Relaxed structures from a DFT study of interstitial Fe at the 30° Shockley partial in Si (Fd-3m)

They can include metastable forms and reference structures, such as a clean host or a free molecule. Learned potentials proposed many of the starting structures, and made any amorphous part.

The defect in the dipole's cell (FeSi576, charge +1, net moment 3 μB), relaxed in r2SCAN:
577
Lattice="20.5541 -18.8822 0.9265 19.5229 18.8822 -0.7957 0 0 15.3992" pbc="T T T"
Si 12.001 9.02 -0.333
Si 27.568 9.825 -0.266
Si 16.502 5.887 -0.151
Si 25.383 6.671 -0.178
Si 25.363 9.02 -0.186
Si 14.237 9.805 -0.202
Si 14.259 12.173 -0.185
Si 16.551 3.53 -0.086
Si 23.226 3.53 -0.075
Si 23.173 5.883 -0.127
Si 18.727 6.666 -0.124
Si 18.709 9.022 -0.139
Si 20.933 9.805 -0.134
Si 20.941 12.162 -0.105
Si 16.503 12.948 -0.114
Si 23.16 12.948 -0.131
Si 16.571 15.307 -0.058
Si 23.194 15.304 -0.066
Si 21.019 2.74 -0.049
Si 18.811 16.108 -0.02
Si 12.38 -0.412 0.139
Si 18.914 -0.399 0.08
Si 14.552 0.388 0.066
Si 21.118 0.387 0.058
Si 25.753 -2.743 0.247
Si 12.422 -2.779 0.264
Si 28.071 -6.662 0.409
Si 10.289 -6.035 0.435
Si 10.284 -3.727 0.435
Si 30.249 -3.426 0.365
Si 30.298 -5.82 0.479
Si 8.049 -6.726 0.555
Si 5.878 -2.774 0.671
Si 32.584 -2.708 0.816
Si 5.952 -0.393 0.849
Si 3.788 0.409 0.941
Si 39.554 -0.406 1.066
Si 37.366 0.405 1.114
Si 4.064 2.764 1.162
Si 6.333 3.528 1.243
Si 32.824 -0.377 1.296
Si 6.375 5.893 1.318
Si 33.116 3.61 1.434
Si 33.134 5.949 1.48
Si 8.627 6.642 1.517
Si 30.908 2.877 1.649
Si 28.701 6.719 1.607
Si 28.689 9.057 1.63
Si 10.879 9.807 1.566
Si 9.186 -0.625 1.716
Si 10.95 2.692 1.679
Si 13.138 5.877 1.679
Si 26.506 5.898 1.735
Si 15.361 9.028 1.738
Si 24.255 9.799 1.749
Si 24.35 2.746 1.849
Si 13.174 3.513 1.761
Si 26.547 3.545 1.784
Si 19.844 5.88 1.81
Si 15.369 6.665 1.758
Si 22.061 6.663 1.799
Si 22.039 9.016 1.787
Si 17.593 9.807 1.784
Si 24.255 12.148 1.775
Si 17.609 12.166 1.814
Si 19.839 12.952 1.829
Si 28.84 -0.371 1.937
Si 24.476 0.392 1.935
Si 17.68 2.743 1.861
Si 19.897 3.525 1.866
Si 19.889 15.309 1.901
Si 22.114 16.107 1.883
Si 15.597 -0.401 2.04
Si 22.272 -0.401 1.974
Si 11.246 0.366 2.036
Si 17.802 0.39 2.002
Si 17.966 -16.11 2.094
Si 20.193 -15.318 2.078
Si 20.239 -12.961 2.15
Si 20.176 -3.536 2.11
Si 15.725 -2.754 2.126
Si 22.392 -2.753 2.115
Si 15.823 -12.156 2.204
Si 22.469 -12.18 2.166
Si 15.822 -9.807 2.229
Si 22.483 -9.821 2.195
Si 18.038 -9.026 2.191
Si 24.716 -9.044 2.243
Si 18.014 -6.673 2.178
Si 24.696 -6.683 2.222
Si 13.57 -5.906 2.242
Si 20.231 -5.89 2.168
Si 13.527 -3.553 2.191
Si 26.888 -3.538 2.215
Si 11.388 -9.065 2.348
Si 26.926 -5.896 2.303
Si 9.17 -2.885 2.327
Si 29.105 -2.706 2.277
Si 30.896 0.618 2.272
Si 29.191 -9.855 2.399
Si 11.375 -6.727 2.37
Fe 31.491 -4.253 2.383
Si 31.449 -6.689 2.486
Si 6.943 -5.957 2.499
Si 6.961 -3.618 2.546
Si 33.729 -5.91 2.675
Si 7.257 0.364 2.697
Si 33.807 -3.536 2.796
Si 36.062 -2.748 2.802
Si 2.717 -0.406 2.859
Si 0.528 0.4 2.912
Si 36.301 -0.398 3.038
Si 34.131 0.387 3.141
Si 7.478 2.705 3.151
Si 34.201 2.769 3.31
Si 32.028 6.717 3.424
Si 9.748 3.43 3.536
Si 29.792 3.718 3.541
Si 9.752 5.822 3.477
Si 29.788 6.027 3.542
Si 11.998 9.028 3.536
Si 11.988 6.645 3.575
Si 27.582 9.81 3.584
Si 14.318 2.735 3.727
Si 27.654 2.77 3.708
Si 16.496 5.882 3.699
Si 23.183 5.882 3.721
Si 18.722 6.664 3.726
Si 25.393 6.674 3.669
Si 18.709 9.021 3.711
Si 25.369 9.024 3.663
Si 14.235 9.81 3.652
Si 20.932 9.806 3.715
Si 14.258 12.179 3.7
Si 20.946 12.164 3.743
Si 16.499 12.954 3.742
Si 23.169 12.95 3.716
Si 27.693 0.402 3.831
Si 21.027 2.741 3.799
Si 16.544 3.524 3.765
Si 23.234 3.528 3.773
Si 16.55 15.313 3.822
Si 23.216 15.308 3.779
Si 18.792 16.109 3.839
Si 18.956 -0.396 3.917
Si 25.521 -0.398 3.908
Si 14.439 0.385 3.947
Si 21.16 0.389 3.896
Si 21.276 -16.114 3.996
Si 16.886 -15.313 4.045
Si 23.519 -15.322 4.021
Si 19.055 -2.75 4.025
Si 12.226 -0.43 4.046
Si 16.918 -12.956 4.111
Si 23.574 -12.963 4.095
Si 19.138 -12.172 4.084
Si 19.144 -9.815 4.113
Si 21.368 -9.034 4.117
Si 21.346 -6.678 4.103
Si 16.902 -5.892 4.104
Si 23.571 -5.899 4.132
Si 16.848 -3.54 4.051
Si 23.519 -3.543 4.062
Si 12.415 -2.775 4.122
Si 25.738 -2.745 4.101
Si 25.817 -12.191 4.16
Si 12.509 -9.833 4.244
Si 25.839 -9.824 4.182
Si 14.713 -9.028 4.163
Si 14.692 -6.679 4.155
Si 28.074 -6.669 4.249
Si 28.081 -9.048 4.301
Si 10.245 -5.915 4.292
Si 10.225 -3.554 4.299
Si 30.34 -3.458 4.333
Si 8.046 -6.726 4.406
Si 30.318 -5.875 4.389
Si 5.919 -2.792 4.513
Si 6.132 -0.431 4.636
Si 32.654 -2.728 4.7
Si 3.925 0.391 4.745
Si 30.936 0.619 4.723
Si 32.986 -0.39 5.037
Si 39.496 -0.406 4.957
Si 37.305 0.402 5.029
Si 4.083 2.755 5.002
Si 6.346 3.517 5.076
Si 6.384 5.886 5.16
Si 33.135 3.616 5.256
Si 33.141 5.953 5.325
Si 30.933 2.872 5.374
Si 8.631 6.642 5.364
Si 10.875 9.832 5.434
Si 10.922 2.679 5.544
Si 13.128 5.868 5.533
Si 28.697 6.722 5.505
Si 28.688 9.059 5.504
Si 13.158 3.499 5.614
Si 26.541 3.546 5.634
Si 26.501 5.899 5.591
Si 15.362 6.658 5.608
Si 22.062 6.663 5.644
Si 15.36 9.021 5.588
Si 22.039 9.016 5.635
Si 17.592 9.804 5.632
Si 24.253 9.797 5.598
Si 24.25 12.145 5.629
Si 28.984 -0.344 5.686
Si 17.685 2.744 5.707
Si 24.344 2.746 5.707
Si 19.9 3.527 5.712
Si 19.846 5.881 5.657
Si 17.614 12.163 5.662
Si 19.843 12.951 5.676
Si 19.895 15.309 5.745
Si 22.124 16.107 5.723
Si 15.632 -0.401 5.845
Si 17.828 0.392 5.822
Si 24.442 0.392 5.83
Si 20.185 -15.317 5.936
Si 22.246 -0.402 5.853
Si 17.956 -16.111 5.957
Si 20.236 -12.96 6.003
Si 15.827 -12.153 6.05
Si 22.466 -12.174 6.02
Si 22.485 -9.815 6.046
Si 18.038 -9.025 6.043
Si 18.012 -6.673 6.032
Si 20.229 -5.891 6.021
Si 13.533 -3.556 6.039
Si 20.173 -3.537 5.963
Si 15.73 -2.755 5.968
Si 22.388 -2.754 5.969
Si 11.089 0.347 5.986
Si 15.823 -9.805 6.079
Si 24.719 -9.036 6.095
Si 24.711 -6.673 6.07
Si 13.576 -5.908 6.084
Si 26.946 -5.883 6.15
Si 26.905 -3.516 6.058
Si 11.388 -9.067 6.173
Si 11.379 -6.731 6.171
Si 29.133 -2.672 6.154
Si 29.2 -9.857 6.253
Si 31.462 -6.67 6.341
Si 9.143 -2.874 6.305
Si 6.936 -5.959 6.354
Si 6.943 -3.623 6.424
Si 33.7 -5.904 6.541
Si 33.748 -3.541 6.633
Si 36.003 -2.762 6.683
Si 2.78 -0.406 6.656
Si 0.587 0.399 6.723
Si 7.091 0.393 6.651
Si 36.156 -0.398 6.937
Si 9.141 -0.622 6.96
Si 7.448 2.722 7.021
Si 33.95 0.424 7.053
Si 34.16 2.787 7.168
Si 9.746 5.827 7.331
Si 32.031 6.718 7.272
Si 9.732 3.439 7.392
Si 29.85 3.549 7.379
Si 29.831 5.909 7.385
Si 11.985 6.644 7.429
Si 11.996 9.022 7.384
Si 27.568 9.825 7.433
Si 16.502 5.886 7.548
Si 25.383 6.672 7.52
Si 25.363 9.02 7.513
Si 14.236 9.803 7.501
Si 14.268 12.169 7.534
Si 27.845 0.423 7.63
Si 14.331 2.736 7.573
Si 27.66 2.769 7.553
Si 16.551 3.53 7.613
Si 23.226 3.531 7.624
Si 23.173 5.883 7.572
Si 18.727 6.666 7.575
Si 18.709 9.023 7.562
Si 20.932 9.806 7.565
Si 20.941 12.162 7.595
Si 23.16 12.948 7.568
Si 16.506 12.951 7.588
Si 23.193 15.305 7.634
Si 25.634 -0.394 7.728
Si 21.019 2.74 7.65
Si 16.566 15.31 7.662
Si 18.806 16.107 7.685
Si 21.29 -16.115 7.84
Si 12.38 -0.412 7.838
Si 18.913 -0.398 7.779
Si 14.552 0.388 7.765
Si 21.117 0.387 7.757
Si 16.863 -15.315 7.901
Si 23.531 -15.324 7.862
Si 23.581 -12.965 7.939
Si 19.132 -12.173 7.936
Si 16.839 -3.538 7.903
Si 23.529 -3.537 7.91
Si 19.047 -2.751 7.876
Si 25.754 -2.744 7.95
Si 16.909 -12.957 7.963
Si 25.823 -12.196 8.005
Si 19.145 -9.816 7.963
Si 25.843 -9.827 8.029
Si 14.708 -9.032 8.014
Si 21.369 -9.033 7.968
Si 14.682 -6.683 8.007
Si 21.353 -6.676 7.951
Si 16.892 -5.891 7.956
Si 23.579 -5.894 7.979
Si 12.422 -2.779 7.964
Si 12.494 -9.818 8.094
Si 28.082 -9.044 8.149
Si 28.087 -6.664 8.104
Si 10.289 -6.035 8.134
Si 10.284 -3.727 8.135
Si 30.336 -3.448 8.142
Si 30.321 -5.839 8.21
Si 8.048 -6.726 8.254
Si 5.877 -2.774 8.37
Si 32.602 -2.713 8.54
Si 5.952 -0.393 8.549
Si 3.788 0.409 8.641
Si 39.553 -0.407 8.768
Si 37.364 0.4 8.822
Si 4.064 2.763 8.862
Si 6.332 3.528 8.942
Si 32.822 -0.372 8.987
Si 6.376 5.892 9.018
Si 33.116 3.611 9.135
Si 33.135 5.95 9.179
Si 8.625 6.644 9.217
Si 30.907 2.88 9.349
Si 28.7 6.72 9.307
Si 28.688 9.058 9.33
Si 10.875 9.836 9.277
Si 9.186 -0.625 9.415
Si 10.95 2.692 9.379
Si 13.138 5.877 9.38
Si 26.505 5.901 9.433
Si 15.361 9.025 9.438
Si 24.255 9.799 9.449
Si 24.349 2.747 9.548
Si 13.174 3.514 9.461
Si 26.545 3.548 9.481
Si 19.844 5.88 9.509
Si 15.369 6.664 9.459
Si 22.061 6.663 9.498
Si 22.04 9.016 9.486
Si 17.592 9.807 9.484
Si 24.255 12.147 9.474
Si 17.611 12.166 9.515
Si 19.839 12.952 9.53
Si 28.832 -0.372 9.637
Si 24.475 0.393 9.634
Si 17.68 2.743 9.561
Si 19.897 3.525 9.565
Si 19.888 15.309 9.603
Si 22.114 16.107 9.584
Si 15.597 -0.4 9.739
Si 22.271 -0.4 9.673
Si 11.246 0.366 9.735
Si 17.802 0.391 9.701
Si 17.965 -16.114 9.797
Si 20.191 -15.319 9.778
Si 20.24 -12.962 9.85
Si 20.176 -3.536 9.809
Si 15.725 -2.754 9.826
Si 22.392 -2.752 9.813
Si 15.823 -12.155 9.904
Si 22.47 -12.179 9.866
Si 15.822 -9.807 9.928
Si 22.485 -9.82 9.895
Si 18.038 -9.026 9.891
Si 24.718 -9.042 9.942
Si 18.015 -6.673 9.878
Si 24.706 -6.68 9.92
Si 13.57 -5.905 9.941
Si 20.232 -5.89 9.867
Si 13.527 -3.553 9.89
Si 26.9 -3.528 9.913
Si 11.388 -9.064 10.048
Si 26.937 -5.891 9.999
Si 9.17 -2.885 10.026
Si 29.121 -2.701 9.986
Si 30.892 0.62 9.958
Si 29.2 -9.855 10.101
Si 11.375 -6.727 10.07
Si 31.453 -6.664 10.166
Si 6.943 -5.957 10.199
Si 6.961 -3.619 10.245
Si 33.7 -5.907 10.368
Si 33.75 -3.543 10.444
Si 7.257 0.364 10.397
Si 36.016 -2.772 10.517
Si 2.717 -0.407 10.559
Si 0.527 0.399 10.612
Si 36.291 -0.418 10.739
Si 34.127 0.385 10.834
Si 7.478 2.705 10.85
Si 34.2 2.766 11.009
Si 32.029 6.718 11.124
Si 9.748 3.431 11.235
Si 29.792 3.722 11.24
Si 9.753 5.822 11.176
Si 29.788 6.029 11.242
Si 11.994 9.028 11.23
Si 11.987 6.646 11.277
Si 27.583 9.81 11.284
Si 14.319 2.734 11.426
Si 27.651 2.779 11.407
Si 16.497 5.881 11.399
Si 23.183 5.882 11.421
Si 18.722 6.663 11.426
Si 25.393 6.674 11.369
Si 18.709 9.02 11.41
Si 25.369 9.024 11.363
Si 14.232 9.809 11.35
Si 20.933 9.806 11.414
Si 14.257 12.178 11.376
Si 20.947 12.163 11.443
Si 23.169 12.95 11.416
Si 16.497 12.953 11.442
Si 27.688 0.414 11.524
Si 21.027 2.742 11.499
Si 16.544 3.524 11.466
Si 23.234 3.529 11.472
Si 16.547 15.313 11.517
Si 23.218 15.308 11.478
Si 18.788 16.107 11.541
Si 18.956 -0.396 11.617
Si 25.52 -0.395 11.608
Si 14.439 0.384 11.647
Si 21.16 0.389 11.596
Si 21.276 -16.115 11.696
Si 16.884 -15.313 11.745
Si 23.518 -15.322 11.721
Si 19.056 -2.75 11.724
Si 12.226 -0.43 11.745
Si 16.918 -12.956 11.81
Si 23.575 -12.963 11.794
Si 19.137 -12.172 11.784
Si 19.144 -9.815 11.812
Si 21.368 -9.034 11.816
Si 21.348 -6.678 11.801
Si 16.903 -5.892 11.803
Si 23.574 -5.898 11.829
Si 16.848 -3.539 11.75
Si 23.518 -3.543 11.76
Si 12.415 -2.775 11.821
Si 25.736 -2.743 11.794
Si 25.817 -12.19 11.859
Si 12.509 -9.833 11.944
Si 25.841 -9.822 11.881
Si 14.714 -9.028 11.863
Si 14.693 -6.679 11.854
Si 28.081 -9.043 11.997
Si 28.09 -6.664 11.95
Si 10.245 -5.915 11.991
Si 30.328 -5.845 12.05
Si 10.225 -3.554 11.998
Si 30.354 -3.458 11.962
Si 8.046 -6.726 12.106
Si 5.92 -2.793 12.212
Si 6.133 -0.431 12.335
Si 32.63 -2.73 12.36
Si 3.925 0.391 12.444
Si 30.937 0.62 12.411
Si 32.983 -0.402 12.73
Si 39.493 -0.407 12.657
Si 37.301 0.398 12.722
Si 4.084 2.755 12.701
Si 6.347 3.518 12.775
Si 6.384 5.886 12.858
Si 33.135 3.614 12.955
Si 33.141 5.951 13.025
Si 30.933 2.87 13.07
Si 8.63 6.643 13.062
Si 10.872 9.839 13.126
Si 10.922 2.679 13.244
Si 13.129 5.865 13.23
Si 28.697 6.723 13.206
Si 28.688 9.059 13.204
Si 13.159 3.498 13.314
Si 26.541 3.548 13.335
Si 26.5 5.9 13.292
Si 15.362 6.658 13.308
Si 22.063 6.663 13.344
Si 15.36 9.021 13.283
Si 22.039 9.015 13.335
Si 17.593 9.802 13.331
Si 24.254 9.797 13.298
Si 24.251 12.145 13.329
Si 28.98 -0.33 13.375
Si 17.685 2.744 13.407
Si 24.344 2.747 13.407
Si 19.901 3.526 13.412
Si 19.846 5.881 13.356
Si 17.613 12.161 13.359
Si 19.843 12.951 13.376
Si 19.899 15.308 13.44
Si 22.127 16.107 13.422
Si 15.632 -0.401 13.544
Si 17.828 0.392 13.522
Si 24.442 0.393 13.53
Si 20.183 -15.318 13.635
Si 22.246 -0.402 13.553
Si 17.954 -16.115 13.655
Si 20.235 -12.961 13.703
Si 15.827 -12.153 13.749
Si 22.465 -12.175 13.719
Si 22.484 -9.815 13.745
Si 18.038 -9.025 13.742
Si 18.012 -6.673 13.731
Si 20.229 -5.891 13.72
Si 13.533 -3.556 13.739
Si 20.173 -3.537 13.663
Si 15.731 -2.755 13.667
Si 22.389 -2.754 13.667
Si 11.089 0.347 13.685
Si 15.823 -9.805 13.778
Si 24.718 -9.036 13.792
Si 24.71 -6.673 13.769
Si 13.576 -5.908 13.784
Si 26.946 -5.882 13.843
Si 26.899 -3.516 13.754
Si 29.12 -2.663 13.758
Si 29.199 -9.856 13.948
Si 11.388 -9.067 13.873
Si 11.379 -6.731 13.871
Si 31.452 -6.658 14.017
Si 9.144 -2.875 14.004
Si 6.937 -5.96 14.054
Si 6.944 -3.623 14.124
Si 33.693 -5.904 14.22
Si 33.729 -3.54 14.302
Si 7.091 0.393 14.35
Si 35.992 -2.761 14.375
Si 2.78 -0.406 14.356
Si 0.588 0.399 14.42
Si 36.155 -0.398 14.633
Si 9.142 -0.622 14.66
Si 33.945 0.414 14.746
Si 7.448 2.722 14.72
Si 34.156 2.78 14.869
Si 9.745 5.827 15.028
Si 32.031 6.717 14.971
Si 9.732 3.438 15.091
Si 29.852 3.546 15.077
Si 29.832 5.907 15.085
Si 11.985 6.64 15.126
Si 27.848 0.421 15.327
Si 14.332 2.735 15.272
Si 27.661 2.768 15.253
Si 25.636 -0.394 15.428
Si 21.29 -16.115 15.538
Si 16.86 -15.318 15.598
Si 23.531 -15.324 15.561
Si 23.58 -12.965 15.638
Si 19.131 -12.175 15.635
Si 16.839 -3.538 15.602
Si 23.527 -3.537 15.61
Si 19.047 -2.751 15.576
Si 16.907 -12.959 15.662
Si 25.823 -12.195 15.703
Si 19.144 -9.817 15.663
Si 25.841 -9.826 15.727
Si 14.708 -9.032 15.714
Si 21.368 -9.034 15.667
Si 14.682 -6.683 15.707
Si 21.351 -6.676 15.65
Si 16.892 -5.891 15.655
Si 23.577 -5.894 15.677
Si 12.494 -9.818 15.794
Si 28.08 -9.044 15.844
